Relaxed structures: Cd3Ga3Sb3SeS2

In Cd3Ga3Sb3SeS2, every Sb atom was replaced by As or Bi. Each began in the structure of Cd3Ga3Sb3SeS2, and the atoms and the lattice relaxed within its symmetry.

Cd3Ga3Sb3SeS2 (Cm), relaxed in r2SCAN (our DFT code):
{"group": "Cm", "cell": {"a": 7.416, "b": 12.845, "c": 7.403, "beta": 109.49}, "sites": [["Cd", "2a", 0.1736, 0.5, 0.9929], ["Cd", "4b", 0.1594, 0.1727, 0.9925], ["Ga", "2a", 0.1709, 0, 0.5122], ["Ga", "4b", 0.1742, 0.3335, 0.5223], ["S", "4b", 0.2862, 0.3339, 0.8581], ["Sb", "2a", 0.2967, 0.5, 0.3925], ["Sb", "4b", 0.298, 0.1679, 0.3926], ["Se", "2a", 0.2873, 0, 0.8636]]}

Cd3Ga3Sb3SeS2 (Cm), relaxed in PBEsol (our DFT code):
{"group": "Cm", "cell": {"a": 7.372, "b": 12.77, "c": 7.35, "beta": 109.52}, "sites": [["Cd", "2a", 0.1734, 0.5, 0.9918], ["Cd", "4b", 0.1589, 0.1728, 0.9913], ["Ga", "2a", 0.1709, 0, 0.5123], ["Ga", "4b", 0.1743, 0.3335, 0.5227], ["S", "4b", 0.2871, 0.334, 0.8605], ["Sb", "2a", 0.2962, 0.5, 0.3912], ["Sb", "4b", 0.2976, 0.168, 0.3912], ["Se", "2a", 0.288, 0, 0.8656]]}

Cd3Ga3Sb3SeS2 (Cm), relaxed in BEEF-vdW (VASP):
{"group": "Cm", "cell": {"a": 7.558, "b": 13.092, "c": 7.539, "beta": 109.51}, "sites": [["Cd", "2a", 0.1736, 0.5, 0.9933], ["Cd", "4b", 0.1598, 0.1727, 0.9929], ["Ga", "2a", 0.1703, 0, 0.5116], ["Ga", "4b", 0.1744, 0.3334, 0.5232], ["S", "4b", 0.2861, 0.334, 0.8572], ["Sb", "2a", 0.2964, 0.5, 0.3926], ["Sb", "4b", 0.2981, 0.168, 0.3928], ["Se", "2a", 0.287, 0, 0.8626]]}

Cd3Ga3Sb3SeS2 (Cm), relaxed in r2SCAN+rVV10+SOC (our DFT code):
{"group": "Cm", "cell": {"a": 7.378, "b": 12.779, "c": 7.367, "beta": 109.48}, "sites": [["Cd", "2a", 0.1737, 0.5, 0.9928], ["Cd", "4b", 0.1593, 0.1728, 0.9923], ["Ga", "2a", 0.1709, 0, 0.5123], ["Ga", "4b", 0.1741, 0.3335, 0.5223], ["S", "4b", 0.2864, 0.334, 0.8586], ["Sb", "2a", 0.2966, 0.5, 0.3922], ["Sb", "4b", 0.2979, 0.1679, 0.3922], ["Se", "2a", 0.2875, 0, 0.8642]]}

Cd3Ga3Sb3SeS2 (Cm), relaxed in PBE0 (our DFT code):
{"group": "Cm", "cell": {"a": 7.422, "b": 12.856, "c": 7.402, "beta": 109.52}, "sites": [["Cd", "2a", 0.1732, 0.5, 0.9925], ["Cd", "4b", 0.1594, 0.1725, 0.992], ["Ga", "2a", 0.1708, 0, 0.512], ["Ga", "4b", 0.1741, 0.3335, 0.5224], ["S", "4b", 0.2864, 0.3339, 0.8585], ["Sb", "2a", 0.2967, 0.5, 0.3927], ["Sb", "4b", 0.298, 0.1679, 0.3927], ["Se", "2a", 0.2874, 0, 0.8637]]}

Cd3Ga3Sb3SeS2 (Cm), relaxed in LDA (CP2K):
{"group": "Cm", "cell": {"a": 7.315, "b": 12.672, "c": 7.297, "beta": 109.51}, "sites": [["Cd", "2a", 0.1731, 0.5, 0.9932], ["Cd", "4b", 0.1598, 0.1724, 0.9927], ["Ga", "2a", 0.1705, 0, 0.5111], ["Ga", "4b", 0.174, 0.3335, 0.5218], ["S", "4b", 0.2867, 0.334, 0.8596], ["Sb", "2a", 0.2963, 0.5, 0.3916], ["Sb", "4b", 0.2978, 0.168, 0.3916], ["Se", "2a", 0.2877, 0, 0.8648]]}

Cd3Ga3As3SeS2 (Cm), relaxed in PBEsol (our DFT code):
{"group": "Cm", "cell": {"a": 7.028, "b": 12.173, "c": 7.149, "beta": 109.12}, "sites": [["As", "2a", 0.0361, 0.5, 0.6068], ["As", "4b", 0.0354, 0.1678, 0.607], ["Cd", "2a", 0.1533, 0.5, 0.9902], ["Cd", "4b", 0.1688, 0.1732, 0.9909], ["Ga", "2a", 0.1667, 0, 0.5006], ["Ga", "4b", 0.1639, 0.3334, 0.4916], ["S", "4b", 0.0483, 0.334, 0.1458], ["Se", "2a", 0.0471, 0, 0.1396]]}

Cd3Ga3As3SeS2 (Cm), relaxed in BEEF-vdW (VASP):
{"group": "Cm", "cell": {"a": 7.192, "b": 12.457, "c": 7.323, "beta": 109.09}, "sites": [["As", "2a", 0.2975, 0.5, 0.3942], ["As", "4b", 0.2982, 0.1678, 0.3942], ["Cd", "2a", 0.1802, 0.5, 0.0103], ["Cd", "4b", 0.165, 0.1731, 0.0097], ["Ga", "2a", 0.1663, 0, 0.4999], ["Ga", "4b", 0.1697, 0.3333, 0.5091], ["S", "4b", 0.2843, 0.334, 0.8518], ["Se", "2a", 0.2857, 0, 0.8585]]}

Cd3Ga3As3SeS2 (Cm), relaxed in PBE0 (our DFT code):
{"group": "Cm", "cell": {"a": 7.067, "b": 12.242, "c": 7.199, "beta": 109.1}, "sites": [["As", "2a", 0.2976, 0.5, 0.3942], ["As", "4b", 0.2983, 0.1678, 0.3941], ["Cd", "2a", 0.1796, 0.5, 0.01], ["Cd", "4b", 0.1649, 0.1728, 0.0094], ["Ga", "2a", 0.1666, 0, 0.4995], ["Ga", "4b", 0.1696, 0.3334, 0.5087], ["S", "4b", 0.2845, 0.334, 0.8528], ["Se", "2a", 0.2857, 0, 0.8587]]}

Cd3Ga3As3SeS2 (Cm), relaxed in HSE06 (our DFT code):
{"group": "Cm", "cell": {"a": 7.074, "b": 12.254, "c": 7.205, "beta": 109.09}, "sites": [["As", "2a", 0.2976, 0.5, 0.3942], ["As", "4b", 0.2983, 0.1678, 0.394], ["Cd", "2a", 0.1796, 0.5, 0.0099], ["Cd", "4b", 0.1649, 0.1728, 0.0093], ["Ga", "2a", 0.1666, 0, 0.4996], ["Ga", "4b", 0.1696, 0.3334, 0.5087], ["S", "4b", 0.2845, 0.334, 0.8529], ["Se", "2a", 0.2857, 0, 0.8587]]}

Cd3Ga3As3SeS2 (Cm), relaxed in LDA (CP2K):
{"group": "Cm", "cell": {"a": 6.983, "b": 12.096, "c": 7.105, "beta": 109.11}, "sites": [["As", "2a", 0.0361, 0.5, 0.6069], ["As", "4b", 0.0353, 0.1679, 0.607], ["Cd", "2a", 0.1541, 0.5, 0.9892], ["Cd", "4b", 0.168, 0.1727, 0.9899], ["Ga", "2a", 0.1669, 0, 0.5013], ["Ga", "4b", 0.1638, 0.3334, 0.4917], ["S", "4b", 0.0485, 0.334, 0.1463], ["Se", "2a", 0.0475, 0, 0.1404]]}

Cd3Ga3Bi3SeS2 (Cm), relaxed in PBEsol (our DFT code):
{"group": "Cm", "cell": {"a": 7.518, "b": 13.023, "c": 7.461, "beta": 109.6}, "sites": [["Bi", "2a", 0.2948, 0.5, 0.389], ["Bi", "4b", 0.2973, 0.168, 0.3893], ["Cd", "2a", 0.1704, 0.5, 0.9832], ["Cd", "4b", 0.1562, 0.1726, 0.983], ["Ga", "2a", 0.1727, 0, 0.5189], ["Ga", "4b", 0.177, 0.3333, 0.5302], ["S", "4b", 0.2882, 0.3339, 0.8638], ["Se", "2a", 0.2889, 0, 0.8685]]}

Cd3Ga3Bi3SeS2 (Cm), relaxed in BEEF-vdW (VASP):
{"group": "Cm", "cell": {"a": 7.742, "b": 13.412, "c": 7.668, "beta": 109.65}, "sites": [["Bi", "2a", 0.2954, 0.5, 0.3908], ["Bi", "4b", 0.2977, 0.1681, 0.3913], ["Cd", "2a", 0.1706, 0.5, 0.9845], ["Cd", "4b", 0.1571, 0.1726, 0.9846], ["Ga", "2a", 0.1723, 0, 0.5183], ["Ga", "4b", 0.177, 0.3334, 0.5305], ["S", "4b", 0.2871, 0.334, 0.8602], ["Se", "2a", 0.2879, 0, 0.8653]]}

Cd3Ga3Bi3SeS2 (Cm), relaxed in r2SCAN+rVV10+SOC (our DFT code):
{"group": "Cm", "cell": {"a": 7.528, "b": 13.04, "c": 7.475, "beta": 109.59}, "sites": [["Bi", "2a", 0.2952, 0.5, 0.3896], ["Bi", "4b", 0.2974, 0.168, 0.3898], ["Cd", "2a", 0.1707, 0.5, 0.984], ["Cd", "4b", 0.1564, 0.1726, 0.9837], ["Ga", "2a", 0.1729, 0, 0.5193], ["Ga", "4b", 0.1769, 0.3334, 0.53], ["S", "4b", 0.2877, 0.3339, 0.8623], ["Se", "2a", 0.2886, 0, 0.8677]]}

Cd3Ga3Bi3SeS2 (Cm), relaxed in HSE06 (our DFT code):
{"group": "Cm", "cell": {"a": 7.571, "b": 13.115, "c": 7.516, "beta": 109.6}, "sites": [["Bi", "2a", 0.0378, 0.5, 0.6093], ["Bi", "4b", 0.0356, 0.1679, 0.609], ["Cd", "2a", 0.1628, 0.5, 0.0152], ["Cd", "4b", 0.1764, 0.1724, 0.0154], ["Ga", "2a", 0.1609, 0, 0.4819], ["Ga", "4b", 0.1567, 0.3333, 0.4707], ["S", "4b", 0.046, 0.3339, 0.1386], ["Se", "2a", 0.0452, 0, 0.1339]]}

Cd3Ga3Bi3SeS2 (Cm), relaxed in LDA (CP2K):
{"group": "Cm", "cell": {"a": 7.445, "b": 12.896, "c": 7.392, "beta": 109.6}, "sites": [["Bi", "2a", 0.2951, 0.5, 0.3898], ["Bi", "4b", 0.2976, 0.168, 0.3901], ["Cd", "2a", 0.1703, 0.5, 0.9855], ["Cd", "4b", 0.1574, 0.1722, 0.9854], ["Ga", "2a", 0.172, 0, 0.5168], ["Ga", "4b", 0.1764, 0.3334, 0.5286], ["S", "4b", 0.2877, 0.3339, 0.8625], ["Se", "2a", 0.2884, 0, 0.8671]]}

Cd3Ga3As3SeS2 (Cm), held on the lattice of Cd3Ga3Sb3SeS2, relaxed in r2SCAN (our DFT code):
{"group": "Cm", "cell": {"a": 7.415, "b": 12.845, "c": 7.403, "beta": 109.49}, "sites": [["As", "2a", 0.2983, 0.5, 0.395], ["As", "4b", 0.2984, 0.1678, 0.395], ["Cd", "2a", 0.1779, 0.5, 0.0069], ["Cd", "4b", 0.1643, 0.1724, 0.0065], ["Ga", "2a", 0.1665, 0, 0.5003], ["Ga", "4b", 0.1701, 0.3332, 0.5096], ["S", "4b", 0.2848, 0.3338, 0.854], ["Se", "2a", 0.2862, 0, 0.8597]]}

Cd3Ga3As3SeS2 (Cm), held on the lattice of Cd3Ga3Sb3SeS2, relaxed in PBEsol (our DFT code):
{"group": "Cm", "cell": {"a": 7.371, "b": 12.768, "c": 7.351, "beta": 109.5}, "sites": [["As", "2a", 0.2979, 0.5, 0.3939], ["As", "4b", 0.298, 0.1678, 0.3938], ["Cd", "2a", 0.1778, 0.5, 0.006], ["Cd", "4b", 0.1639, 0.1725, 0.0055], ["Ga", "2a", 0.1664, 0, 0.5], ["Ga", "4b", 0.17, 0.3333, 0.5096], ["S", "4b", 0.2857, 0.3338, 0.8565], ["Se", "2a", 0.2869, 0, 0.8616]]}

Cd3Ga3As3SeS2 (Cm), held on the lattice of Cd3Ga3Sb3SeS2, relaxed in BEEF-vdW (VASP):
{"group": "Cm", "cell": {"a": 7.557, "b": 13.09, "c": 7.543, "beta": 109.49}, "sites": [["As", "2a", 0.035, 0.5, 0.6053], ["As", "4b", 0.0348, 0.1679, 0.6052], ["Cd", "2a", 0.1563, 0.5, 0.9935], ["Cd", "4b", 0.1692, 0.1724, 0.9938], ["Ga", "2a", 0.1667, 0, 0.5], ["Ga", "4b", 0.1624, 0.3332, 0.4888], ["S", "4b", 0.0488, 0.3339, 0.1462], ["Se", "2a", 0.0476, 0, 0.1408]]}

Cd3Ga3As3SeS2 (Cm), held on the lattice of Cd3Ga3Sb3SeS2, relaxed in HSE06 (our DFT code):
{"group": "Cm", "cell": {"a": 7.429, "b": 12.868, "c": 7.409, "beta": 109.51}, "sites": [["As", "2a", 0.2983, 0.5, 0.3951], ["As", "4b", 0.2984, 0.1678, 0.3951], ["Cd", "2a", 0.1773, 0.5, 0.0061], ["Cd", "4b", 0.1643, 0.1722, 0.0058], ["Ga", "2a", 0.1665, 0, 0.5003], ["Ga", "4b", 0.1702, 0.3332, 0.51], ["S", "4b", 0.285, 0.3338, 0.8546], ["Se", "2a", 0.2863, 0, 0.8599]]}

Cd3Ga3As3SeS2 (Cm), held on the lattice of Cd3Ga3Sb3SeS2, relaxed in LDA (CP2K):
{"group": "Cm", "cell": {"a": 7.314, "b": 12.67, "c": 7.298, "beta": 109.49}, "sites": [["As", "2a", 0.2977, 0.5, 0.3937], ["As", "4b", 0.298, 0.1678, 0.3936], ["Cd", "2a", 0.1772, 0.5, 0.0072], ["Cd", "4b", 0.1648, 0.172, 0.0068], ["Ga", "2a", 0.1662, 0, 0.4991], ["Ga", "4b", 0.17, 0.3333, 0.5095], ["S", "4b", 0.2854, 0.3339, 0.8558], ["Se", "2a", 0.2865, 0, 0.8609]]}
